Relaxed structures: Fm-3m NbN(100) on Fm-3m TaC(100)

5 cells of NbN(100) on 5 of TaC(100), with [03-1] along [01-3]; the film is strained by +1.2% and +1.2% in the plane and −0.1% along its normal. The learned potential PET-MAD placed the film on the substrate, for up to three pairs of terminations. DFT then relaxed up to 6 Å on each side of the interface, with the rest of the substrate held and the rest of the film rigid, and the same atoms of each slab alone.

The interface (30 C, 30 N, 30 Nb and 30 Ta atoms), relaxed in r2SCAN+rVV10:
120
Lattice="3.1504 6.3008 0 -6.3008 3.1504 0 0 0 38.4" pbc="T T F"
C -6.297 3.153 6.773
C -3.147 3.153 6.773
C 0.004 3.153 6.773
C -3.147 6.303 6.773
C 0.004 6.303 6.773
Ta -1.571 1.579 6.995
Ta -4.721 4.73 6.995
Ta -1.571 4.73 6.995
Ta 1.579 4.73 6.995
Ta -1.571 7.88 6.995
Ta 0 0 9.132
C -1.575 1.576 9.053
Ta -3.15 3.15 9.132
Ta 0 3.15 9.132
C -4.725 4.726 9.053
C -1.575 4.726 9.053
C 1.576 4.726 9.053
Ta -3.15 6.301 9.132
Ta 0 6.301 9.132
C -1.574 7.876 9.053
C 0 0 11.304
Ta -1.575 1.575 11.304
C -3.15 3.15 11.304
C 0 3.15 11.304
Ta -4.726 4.726 11.304
Ta -1.575 4.726 11.304
Ta 1.575 4.726 11.304
C -3.15 6.301 11.304
C 0 6.301 11.304
Ta -1.575 7.876 11.304
C -1.577 1.573 13.513
Ta -3.148 3.147 13.546
Ta 0 3.15 13.519
Ta -6.298 3.153 13.546
C -4.724 4.723 13.513
C -1.578 4.727 13.513
C 1.577 4.727 13.513
Ta -3.153 6.304 13.546
Ta -0.004 6.298 13.545
C -1.575 7.876 13.533
Ta -1.548 1.591 15.73
Ta -1.559 4.697 15.73
Ta 1.547 4.708 15.729
Ta -4.743 4.753 15.729
C -3.153 6.296 15.75
C -0.005 0.002 15.75
C -0.001 3.15 15.79
C -3.148 3.154 15.751
C 0.003 6.297 15.751
Ta -1.576 7.875 15.758
Ta -0.001 0.018 17.839
Ta -3.132 3.151 17.84
Ta -3.171 6.301 17.839
Ta -0.001 6.28 17.841
C -1.562 1.555 18.015
Ta -0.001 3.149 18.047
C -4.707 4.74 18.015
C -1.595 4.71 18.013
C 1.559 4.744 18.014
C -1.576 7.874 18.119
N 0 3.14 20.323
Nb -1.582 7.869 20.276
Nb -0.429 0.976 20.703
Nb -2.162 3.556 20.706
N -4.436 3.717 20.699
Nb 0.416 5.303 20.705
N -1.871 5.707 20.708
Nb -4.136 5.861 20.702
N 0.573 7.574 20.701
N -3.737 8.159 20.706
Nb 0.002 3.138 22.703
Nb -4.255 3.877 22.774
Nb 2.413 5.189 22.783
Nb -2.05 5.555 22.787
Nb 0.733 7.394 22.778
N -1.579 7.866 22.816
N -0.16 0.975 22.873
N -2.167 3.299 22.873
N 0.157 5.304 22.874
N -4.138 6.133 22.874
Nb -1.577 7.886 24.934
Nb -0.512 0.843 25.048
N -2.604 1.393 24.995
N -0.004 3.137 24.992
Nb -2.292 3.645 25.048
N -4.558 3.701 24.992
N -1.747 5.749 25
N -3.706 8.033 24.998
Nb 0.502 5.431 25.051
Nb -4.005 5.781 25.051
N -0.318 0.93 27.189
Nb -0.003 3.135 27.189
N -2.208 3.45 27.189
Nb -4.413 3.765 27.189
N 0.312 5.341 27.189
Nb -1.893 5.656 27.189
N -4.098 5.971 27.189
Nb 0.627 7.546 27.189
N -1.578 7.861 27.189
Nb -3.783 8.176 27.189
N 0.004 3.141 29.347
N -4.407 3.771 29.347
N -1.887 5.662 29.347
N 0.634 7.552 29.347
N -3.777 8.182 29.347
Nb -0.311 0.935 29.517
Nb -2.201 3.456 29.517
Nb 0.319 5.346 29.517
Nb -4.091 5.976 29.517
Nb -1.571 7.866 29.517
Nb 0.006 3.138 31.439
Nb -4.404 3.768 31.439
Nb -1.884 5.659 31.439
Nb 0.636 7.549 31.439
Nb -3.774 8.179 31.439
N -0.307 0.934 31.709
N -2.197 3.455 31.709
N 0.323 5.345 31.709
N -4.088 5.975 31.709
N -1.567 7.865 31.709

The strained slab of Fm-3m NbN(100) alone (30 N and 30 Nb atoms), relaxed in r2SCAN+rVV10:
60
Lattice="3.1504 6.3008 0 -6.3008 3.1504 0 0 0 25.6" pbc="T T F"
N 0.535 7.545 7.139
N -4.555 3.69 7.159
N 2.454 4.925 7.213
N -1.933 5.612 7.195
N -0.086 3.098 7.283
Nb -0.492 0.849 7.489
Nb -2.34 3.462 7.496
Nb 0.297 5.341 7.502
Nb -4.15 5.825 7.496
Nb -1.629 7.815 7.457
Nb -4.364 3.807 9.426
Nb 0.624 7.363 9.422
Nb -0.053 3.039 9.483
Nb 2.334 5.1 9.465
Nb -2.101 5.515 9.463
N -1.657 7.815 9.49
N -0.269 0.904 9.589
N -2.221 3.264 9.586
N 0.093 5.218 9.592
N -4.207 6.054 9.596
N -2.63 1.33 11.644
N -4.654 3.692 11.64
N -1.832 5.675 11.678
N -3.791 7.959 11.676
Nb -0.594 0.729 11.786
N -0.086 3.073 11.759
Nb -2.419 3.562 11.778
Nb 0.396 5.379 11.786
Nb -4.068 5.73 11.791
Nb -1.59 7.87 11.784
N -0.405 0.852 13.902
Nb -0.09 3.057 13.902
N -2.296 3.372 13.902
Nb -4.501 3.687 13.902
Nb 2.43 4.947 13.902
N 0.225 5.262 13.902
Nb -1.981 5.577 13.902
N -4.186 5.892 13.902
Nb 0.54 7.468 13.902
N -1.666 7.783 13.902
N -0.084 3.063 16.059
N -4.494 3.693 16.059
N 2.436 4.953 16.059
N -1.974 5.583 16.059
N 0.546 7.473 16.059
Nb -0.398 0.857 16.23
Nb -2.288 3.377 16.23
Nb 0.232 5.268 16.23
Nb -4.179 5.898 16.23
Nb -1.658 7.788 16.23
Nb -0.081 3.06 18.151
Nb -4.492 3.69 18.151
Nb 2.439 4.95 18.151
Nb -1.972 5.581 18.151
Nb 0.549 7.471 18.151
N -0.394 0.856 18.422
N -2.285 3.377 18.422
N 0.236 5.267 18.422
N -4.175 5.897 18.422
N -1.655 7.787 18.422
